Relaxed surfaces of In3P2O8 (I-43d)

Miller indices refer to the conventional cell with roughly a = 11.2 Å. A slab's termination, or an adsorbate's site, needn't be the most stable one. Unless it was free, the lattice is the bulk crystal's, which may come from another functional.

A (110) slab (24 In, 64 O and 16 P atoms), relaxed in r2SCAN with the first 46 atoms held:
104
Lattice="9.6693 0 0 -3.2231 9.1163 0 0 0 30.2207" pbc="T T F"
O -0.274 5.237 11.842
O 4.561 5.34 11.902
O 1.903 7.286 12.436
P 1.32 8.704 12.423
O -0.211 8.678 12.496
O 0.232 0.328 12.568
In 6.483 2.253 13.091
O 4.561 3.098 13.077
P -0.737 4.558 13.137
O 2.526 4.558 13.137
P 4.098 4.558 13.137
O 7.361 4.558 13.137
In 1.649 2.253 13.182
O -0.274 3.098 13.196
O 5.067 0.328 13.706
O 6.737 7.286 13.837
O 4.623 8.678 13.778
P 6.155 8.704 13.851
O 4.561 5.237 14.431
O -0.274 5.34 14.372
O 0.194 0.377 15.072
In 3.186 1.166 15.065
O 6.737 2.588 15.149
In 1.649 5.75 15.11
In 3.186 7.924 15.11
In 6.483 5.671 15.156
O 1.903 3.801 15.849
O 0.194 8.325 15.79
O 6.64 0.414 16.443
O 4.623 1.943 16.384
P 6.155 1.867 16.37
O 5.067 7.166 16.515
O -0.211 3.053 17.025
In 8.021 4.584 17.039
In 9.632 0.026 17.13
O 1.844 1.622 17.084
P 1.32 3.104 17.084
O 0.232 6.18 17.084
O -1.823 7.612 17.144
P -0.292 7.662 17.084
O 6.678 2.608 17.653
O 5.029 4.972 17.725
P 4.543 6.425 17.798
O 3.012 6.502 17.784
O 0.291 8.359 18.319
O 1.806 3.766 18.379
In 6.704 6.79 6.566
O 5.311 8.08 7.763
O 0.663 8.18 7.759
In -0.259 3.598 7.883
O 7.231 3.692 8.028
O 0.505 5.618 8.068
O -1.565 7.06 8.36
P -0.059 6.995 8.473
O 1.791 2.902 8.69
O 4.798 3.28 8.716
P 6.292 3.104 9.083
O 3.21 7.598 9.118
P 4.754 7.615 9.082
In 5.051 0.004 9.182
O 6.513 1.555 9.205
O 5.157 6.112 9.336
In 3.495 4.625 9.573
O 1.824 0.585 9.812
P 1.355 2.033 9.895
O -0.208 2.166 9.891
O 0.331 7.239 9.996
O 5.282 8.434 10.287
O 6.591 3.727 10.463
In 1.604 5.723 11.099
In -1.652 8.007 11.069
O 5.026 0.411 11.212
In 8.061 1.154 11.182
O 1.939 2.697 11.158
In 6.545 5.744 11.155
In 7.978 1.238 18.845
In 1.519 5.792 19.037
O 5.133 7.15 19.024
O -1.466 4.864 19.086
In 4.54 3.479 19.178
In 3.273 1.069 19.291
O 6.183 0.707 19.744
O 1.494 0.23 20.064
P 7.663 4.139 20.337
O 3.35 5.048 20.348
O 8.182 2.672 20.356
O 6.129 4.221 20.383
In 4.829 6.879 21.079
P 5.829 0.231 21.172
O 4.253 0.336 21.224
In 0.154 6.175 21.273
O 2.991 7.867 21.3
O 6.134 8.428 21.533
P -2.03 8.818 21.486
O -1.423 4.804 21.587
P 3.132 4.727 21.91
O -1.155 7.632 21.911
O 3.37 3.225 22.039
O 6.382 1.091 22.29
O 1.737 5.142 22.364
O 1.408 0.845 22.505
O 4.26 5.557 22.567
In 8.394 2.048 22.897
In 3.435 1.364 23.031

A (100) slab (24 In, 64 O and 16 P atoms), relaxed in r2SCAN:
104
Lattice="11.1651 0 0 0 11.1651 0 0 0 25.5349" pbc="T T F"
O 7.992 7.081 7.248
O 3.173 9.666 7.248
O 1.516 7.722 7.334
O 9.649 9.025 7.334
P 2.773 8.365 7.954
P 8.392 8.383 7.954
O 7.152 1.413 8.207
O 2.526 2.129 8.206
O 8.639 3.454 8.206
O 4.013 4.169 8.207
O 3.922 7.371 8.159
O 7.243 9.377 8.159
In 0 2.791 8.275
In 5.245 5.796 8.611
In 0 8.374 8.625
In 5.92 10.952 8.611
In 3.205 0.078 8.796
In 7.96 5.504 8.796
P 7.917 2.4 9.081
P 3.248 3.183 9.081
O 8.906 7.863 9.362
O 2.259 8.884 9.362
O 8.947 1.604 9.938
O 2.218 3.979 9.938
O 4.156 2.347 10.01
O 7.009 3.236 10.01
O 0.358 6.825 9.981
O 10.807 9.922 9.981
O 1.549 0.415 10.079
O 9.616 5.167 10.079
P 10.553 6.071 10.894
P 0.612 10.676 10.894
O 6.08 0.336 10.967
O 5.085 5.246 10.967
O 6.836 7.037 10.952
O 4.329 9.71 10.952
In 0 2.791 11.204
In 8.552 0.034 11.355
In 5.583 2.791 11.444
In 2.613 5.548 11.355
In 2.825 8.258 11.395
In 8.34 8.49 11.395
O 10.844 0.438 11.776
O 0.321 5.144 11.776
P 5.997 6.141 11.884
O 9.793 6.984 11.864
O 1.372 9.764 11.864
P 5.168 10.607 11.884
O 4.247 0.359 12.703
O 1.401 2.301 12.747
O 9.765 3.282 12.747
O 6.918 5.224 12.703
O 8.015 1.456 12.832
O 3.15 4.127 12.832
O 5.092 6.973 12.788
O 6.073 9.774 12.788
P 8.932 2.377 13.651
P 2.233 3.206 13.651
O 1.39 7.001 13.671
O 9.775 9.746 13.671
O 7.936 8.052 13.759
O 3.229 8.695 13.759
In 0.116 0.034 14.14
In 5.583 2.791 14.091
In 11.049 5.549 14.14
In 8.34 5.761 14.18
In 2.826 10.987 14.18
In 5.583 8.374 14.331
O 9.829 1.538 14.583
O 3.127 2.294 14.567
O 8.038 3.288 14.567
O 1.336 4.045 14.583
P 2.303 7.762 14.641
P 8.863 8.986 14.641
O 6.027 1.365 15.525
O 5.138 4.218 15.525
O 3.207 6.824 15.456
O 7.958 9.923 15.456
O 6.77 6.156 15.597
O 9.617 8.016 15.554
O 1.548 8.732 15.554
O 4.395 10.592 15.597
O 0.511 6.115 16.172
O 10.655 10.633 16.172
P 5.191 0.457 16.454
P 5.974 5.126 16.454
In 8.295 0.414 16.739
In 2.87 5.169 16.739
In 2.578 2.454 16.924
In 8.587 3.128 16.924
In 0 8.374 16.91
O 4.205 1.222 17.328
O 6.961 4.361 17.328
O 4.92 5.848 17.328
In 5.583 8.374 17.26
O 6.245 10.9 17.328
O 1.003 1.13 17.376
O 10.162 4.452 17.376
P 11.156 5.601 17.581
P 0.009 11.147 17.581
O 10.514 6.857 18.201
O 0.651 9.89 18.201
O 9.873 0.382 18.287
O 1.292 5.201 18.287

A (110) slab (24 In, 64 O and 16 P atoms), relaxed in r2SCAN:
104
Lattice="9.6693 0 0 -3.2231 9.1163 0 0 0 32.7187" pbc="T T F"
O 3.41 7.605 7.613
O 3.359 4.336 7.818
O 4.858 0.244 7.964
O 7.387 0.883 8.178
P 3.066 8.934 8.328
In 4.233 6.032 8.608
O 1.155 3.777 8.938
P 2.676 3.662 9.032
O 3.082 2.219 9.232
In 3.913 0.376 9.833
O 3.034 8.715 9.889
O 3.183 4.608 10.221
O -0.069 7.468 10.162
In 7.844 1.107 10.325
In -0.082 3.239 10.511
In 6.08 6.08 10.578
O 6.476 4.008 11.013
O 0.049 5.197 11.304
P -0.432 6.65 11.391
O 5.233 8.428 11.367
O -1.958 6.702 11.627
O 1.603 2.719 11.875
O 6.626 1.765 12.141
P 6.106 3.237 12.287
In 2.996 4.416 12.327
In 4.708 0.39 12.38
O 4.581 3.078 12.46
O 4.938 6.245 12.453
O 2.975 7.833 12.521
P 4.495 7.762 12.55
O 0.171 7.253 12.734
O 1.809 0.488 13.035
P 1.257 1.912 13.17
O -0.267 1.935 13.27
O 6.719 3.876 13.535
In 1.605 6.015 13.942
O 5.037 8.31 13.874
O 1.958 2.654 14.317
In -1.641 7.953 14.312
O 4.999 0.607 14.418
In 6.481 5.775 14.436
In 8.119 1.107 14.689
O -0.183 5.4 14.965
O 4.573 5.439 15.214
O 2.001 7.408 15.447
O -0.172 8.684 15.644
P 1.357 8.791 15.564
O 0.246 0.339 15.828
O 7.434 4.621 16.19
P -0.668 4.692 16.233
In 6.58 2.5 16.316
O -0.193 3.227 16.297
In 1.745 2.5 16.402
O 4.641 3.227 16.422
O 2.599 4.621 16.529
P 4.167 4.692 16.486
O 5.08 0.339 16.891
O 4.662 8.684 17.074
P 6.192 8.791 17.154
O 6.836 7.408 17.272
O -0.261 5.439 17.505
O 4.652 5.4 17.753
In 3.284 1.107 18.029
O 0.164 0.607 18.301
In 1.646 5.775 18.283
O 6.793 2.654 18.402
In 3.193 7.953 18.407
In 6.439 6.015 18.776
O 0.202 8.31 18.844
O 1.885 3.876 19.184
O 4.568 1.935 19.449
P 6.092 1.912 19.549
O 6.643 0.488 19.684
O 5.006 7.253 19.985
O -1.86 7.833 20.198
P -0.34 7.762 20.169
In -0.127 0.39 20.339
O -0.254 3.078 20.259
O 0.103 6.245 20.266
P 1.271 3.237 20.432
In 7.83 4.416 20.392
O 1.791 1.765 20.578
O 6.438 2.719 20.844
O 2.876 6.702 21.091
P 4.402 6.65 21.327
O 4.884 5.197 21.415
O 0.398 8.428 21.352
O 1.641 4.008 21.706
In 1.246 6.08 22.141
In 4.753 3.239 22.208
In 3.009 1.107 22.394
O 8.018 4.608 22.498
O 4.765 7.468 22.557
O -1.801 8.715 22.83
In 8.748 0.376 22.886
O 7.917 2.219 23.487
P 7.511 3.662 23.687
O 5.99 3.777 23.781
In -0.602 6.032 24.111
P -1.769 8.934 24.39
O 2.553 0.883 24.541
O 0.023 0.244 24.755
O -1.476 4.336 24.9
O -1.424 7.605 25.106

A (310) slab (36 In, 96 O and 24 P atoms), relaxed in r2SCAN with the first 60 atoms held:
156
Lattice="11.1651 0 0 -5.5825 17.6536 0 0 0 25.9492" pbc="T T F"
O 6.993 2.891 11.145
In -2.791 13.26 11.148
In -0.064 4.413 11.209
In 8.438 4.413 11.209
O 2.371 8.888 11.245
O -3.211 17.593 11.173
O 6.993 5.936 11.274
In 2.791 13.22 11.27
O 0.402 6.807 11.583
O 3.194 15.634 11.583
O 4.202 10.571 11.718
O 5.18 7.57 11.837
P -2.286 16.527 11.773
O 3.211 2.718 12.1
O -1.411 8.453 12.113
In 5.583 15.949 12.112
O 1.465 17.359 12.139
In 2.791 7.041 12.153
O 0.42 11.439 12.153
O -3.194 15.379 12.346
P 6.087 6.423 12.411
O 6.909 12.405 12.386
O 1.381 4.349 12.732
P -0.505 7.381 12.731
O -1.326 13.202 12.652
P 2.286 16.208 12.731
O 5.162 5.304 12.904
O -1.465 17.094 12.936
In 0 0.822 12.954
In 5.583 0.944 12.995
O 9.7 2.325 13.013
In -2.856 9.709 12.975
In 5.647 9.709 12.975
O 5.162 14.115 13.045
P 2.286 3.211 13.219
P -0.505 12.038 13.219
O 1.381 15.07 13.217
O -1.326 6.217 13.297
P 6.087 12.996 13.538
O 7.972 4.04 13.603
O 6.909 7.014 13.563
O 1.465 2.06 13.81
In 5.583 3.47 13.837
O 0.42 7.98 13.796
O -1.411 10.966 13.836
In 2.791 12.378 13.796
O 3.211 16.701 13.85
O 5.18 11.849 14.112
P 8.879 2.892 14.177
O 4.202 8.848 14.231
O 3.194 3.785 14.366
O 0.402 12.612 14.366
In 2.791 6.199 14.679
O 2.371 10.531 14.704
O -4.172 13.483 14.675
In -2.727 15.006 14.74
In -0.064 15.006 14.74
O 7.954 1.826 14.776
In 8.374 6.158 14.801
O -4.172 16.528 14.805
O 8.626 4.173 6.477
O 6.676 5.666 6.995
O 9.033 6.62 7.189
P 8.149 5.415 7.331
O 5.719 14.023 7.931
In 8.627 2.865 8.027
In -0.184 7.395 8.04
O 3.126 5.581 8.081
O -0.37 14.565 8.24
O 0.728 12.168 8.318
In 5.209 5.561 8.483
O -3.394 10.912 8.529
O 3.862 15.589 8.505
O -0.662 2.47 8.597
O 8.262 4.809 8.82
In -3.928 12.942 8.786
O 1.276 0.936 8.956
O 7.283 1.627 8.987
O 5.702 3.564 9.028
P 0.161 13.366 9.036
P 4.863 14.592 9.098
O 2.912 3.49 9.293
O -1.278 9.673 9.261
P 2.506 4.968 9.36
O 0.972 5.073 9.439
O 4.177 9.422 9.506
P -0.004 1.464 9.563
In 5.69 7.964 9.592
In 0.298 16.096 9.568
P -2.746 10.075 9.653
In 2.829 16.961 9.662
O 4.186 13.386 9.77
P 6.218 2.426 9.88
O 7.568 8.825 9.899
O -0.949 12.735 9.936
O 10.095 0.437 9.999
O 1.195 14.038 10.043
In 0.218 10.853 10.105
O 5.791 15.271 10.137
O 2.337 11.075 10.169
O 5.11 1.425 10.3
In 2.834 1.746 10.267
O 3.176 5.682 10.563
P 3.3 9.948 10.645
O -1.417 15.873 10.687
O 0.435 2.21 10.888
O -2.619 10.868 10.98
O 0.419 17.357 14.84
O -2.452 8.407 15.083
O 9.74 3.59 15.241
O 10.669 0.504 15.265
P 3.315 9.486 15.321
O 3.234 13.419 15.539
In -0.086 8.993 15.597
In 2.693 17.532 15.648
O 5.863 4.279 15.763
O 6.999 10.051 15.755
O 2.413 8.367 15.915
P -4.983 17.23 15.927
O 1.224 5.492 15.957
O 4.609 1.379 16.07
O 1.669 15.306 16.053
P 5.475 0.118 16.29
In 0.331 3.42 16.333
O 4.204 6.09 16.296
In 2.741 2.184 16.405
P 8.011 9.062 16.367
In -0.036 11.606 16.382
O -1.631 12.91 16.448
O 4.206 10.059 16.455
In 5.876 11.624 16.484
O -0.506 7.213 16.624
P 2.356 14.039 16.671
O 5.296 16.249 16.734
O 1.567 0.352 16.818
P 4.884 4.795 16.848
O -0.89 16.626 16.876
O 6.809 0.44 17.029
In 5.34 14.205 16.994
O -3.416 14.573 16.951
O 7.146 7.944 17.091
O 1.289 13.052 17.137
P 0.427 6.124 17.174
O -2.077 9.623 17.226
O 3.883 3.782 17.343
In 7.659 5.82 17.297
P -2.634 13.331 17.575
O -0.447 4.938 17.652
O 3.318 14.473 17.766
In 4.768 7.974 17.859
O -3.619 12.198 17.851
O 5.795 5.301 18.028
O 1.358 6.656 18.241
In 1.761 8.772 18.644
O -1.902 13.842 18.797
In -2.087 16.098 18.925

A (211) slab (36 In, 96 O and 24 P atoms), relaxed in r2SCAN with the first 58 atoms held:
156
Lattice="9.6693 0 0 0 15.7898 0 0 0 27.8942" pbc="T T F"
O 8.29 0.569 11.608
O 3.455 7.326 11.608
O 3.514 9.83 11.588
O 8.349 13.854 11.588
O 0.291 3.247 11.728
O 5.126 4.648 11.728
P 2.932 0 12.104
P 7.766 7.895 12.104
O 6.235 7.954 12.054
O 6.172 11.783 12.098
O 1.338 11.902 12.098
O 1.4 15.73 12.054
In 6.409 1.974 12.367
In 1.574 5.921 12.367
O 3.417 1.294 12.767
O 8.252 6.6 12.767
O 8.349 9.13 12.801
O 3.514 14.555 12.801
P 9.378 3.233 13.146
O 7.847 3.307 13.12
O 3.012 4.588 13.12
P 4.543 4.662 13.146
In 4.798 7.94 13.585
P 0.875 11.842 13.559
O 4.138 11.842 13.559
P 5.709 11.842 13.559
O 8.973 11.842 13.559
In 9.632 15.744 13.585
O 0.194 2.012 13.936
O 5.067 3.379 13.887
O 0.232 4.516 13.887
O 5.029 5.883 13.936
O 6.64 0.641 13.973
O 1.806 7.254 13.973
O 1.338 10.548 14.237
O 6.172 13.137 14.237
O 6.172 10.607 14.34
O 1.338 13.077 14.34
In 3.186 2.019 14.724
In 8.021 5.876 14.724
In 3.26 9.823 14.672
In 8.095 13.862 14.672
In 8.095 9.869 14.751
In 3.26 13.816 14.751
O 1.844 0 15.181
O 6.678 7.895 15.181
P 6.155 0.714 15.425
P 1.32 7.181 15.425
O 4.623 0.7 15.502
O 9.458 7.195 15.502
In 1.649 3.902 15.811
In 6.483 3.993 15.811
O 6.737 1.935 16.146
O 1.903 5.96 16.146
O 1.844 8.464 16.166
O 6.678 15.221 16.166
O 3.514 11.142 16.286
O 8.349 12.543 16.286
O 6.762 11.655 7.19
O 1.927 12.03 7.19
O 2.921 3.708 7.402
O 7.755 4.187 7.402
O 2.991 0.207 7.669
O 7.825 7.688 7.669
In 3.021 10.123 7.669
In 7.856 13.562 7.669
P 4.407 0.046 8.06
P 9.241 7.849 8.06
O 5.306 1.194 8.286
O 0.471 6.701 8.286
O 0.122 9.219 8.271
O 4.956 14.465 8.271
P 6.141 11.276 8.518
P 1.306 12.409 8.518
O 4.612 11.288 8.558
O 9.447 12.397 8.558
P 2.539 3.797 8.808
P 7.374 4.097 8.808
O 0.955 3.749 9.074
O 5.79 4.146 9.074
O 6.689 9.97 9.124
O 1.854 13.715 9.124
In 6.355 7.937 9.338
In 1.52 15.748 9.338
O 3.43 8.588 9.388
O 8.264 15.096 9.388
O 7.735 2.739 9.543
O 2.9 5.156 9.543
O 1.788 11.234 9.506
O 6.622 12.451 9.506
O 3.078 2.646 9.735
O 7.913 5.248 9.735
In 9.615 2.036 9.963
In 4.78 5.859 9.963
In 5.098 2.418 10.111
In 0.264 5.477 10.111
In 0.061 10.004 10.355
In 4.895 13.681 10.355
O 8.229 7.99 10.613
O 3.395 15.695 10.613
P 2.953 8.603 10.836
P 7.787 15.082 10.836
O 1.414 8.572 10.951
O 6.248 15.112 10.951
In 3.213 11.841 11.166
In 8.047 11.844 11.166
P 1.4 0.057 16.678
O 9.549 0.272 16.66
O 4.563 3.821 16.696
O 9.398 4.074 16.696
O 4.714 7.623 16.66
P 6.235 7.838 16.678
In 0.074 9.682 16.847
In 4.909 14.003 16.847
O 2.128 1.243 17.328
O 6.963 6.652 17.328
O 6.642 9.157 17.365
O 1.808 14.528 17.365
P 3.115 10.95 17.751
P 7.95 12.734 17.751
O 1.544 10.952 17.864
O 6.379 12.732 17.864
O 2.481 3.919 18.113
P 4.036 3.913 18.129
O 7.316 3.976 18.113
P 8.871 3.982 18.129
In 8.48 0.448 18.448
In 3.646 7.447 18.448
O 3.663 9.699 18.425
O 8.498 13.986 18.425
O 8.458 11.482 18.529
O 3.623 12.203 18.529
O 0.033 8.488 18.603
O 4.868 15.197 18.603
O 9.376 2.697 18.805
O 4.541 5.198 18.805
In 6.048 1.397 18.994
O 4.437 2.67 18.97
O 9.272 5.225 18.97
In 1.213 6.498 18.994
In 1.739 1.99 19.303
In 6.574 5.905 19.303
In 6.249 9.424 19.455
In 1.414 14.261 19.455
O 0.485 0.273 19.677
O 5.319 7.622 19.677
In 0.588 11.739 19.701
In 5.422 11.946 19.701
P 9.423 8.654 20.158
P 4.589 15.03 20.158
O 7.919 8.638 20.404
O 3.085 15.047 20.404
O 0.378 9.968 20.667
O 5.213 13.717 20.667
O 5.269 0.454 20.772
O 0.434 7.44 20.772
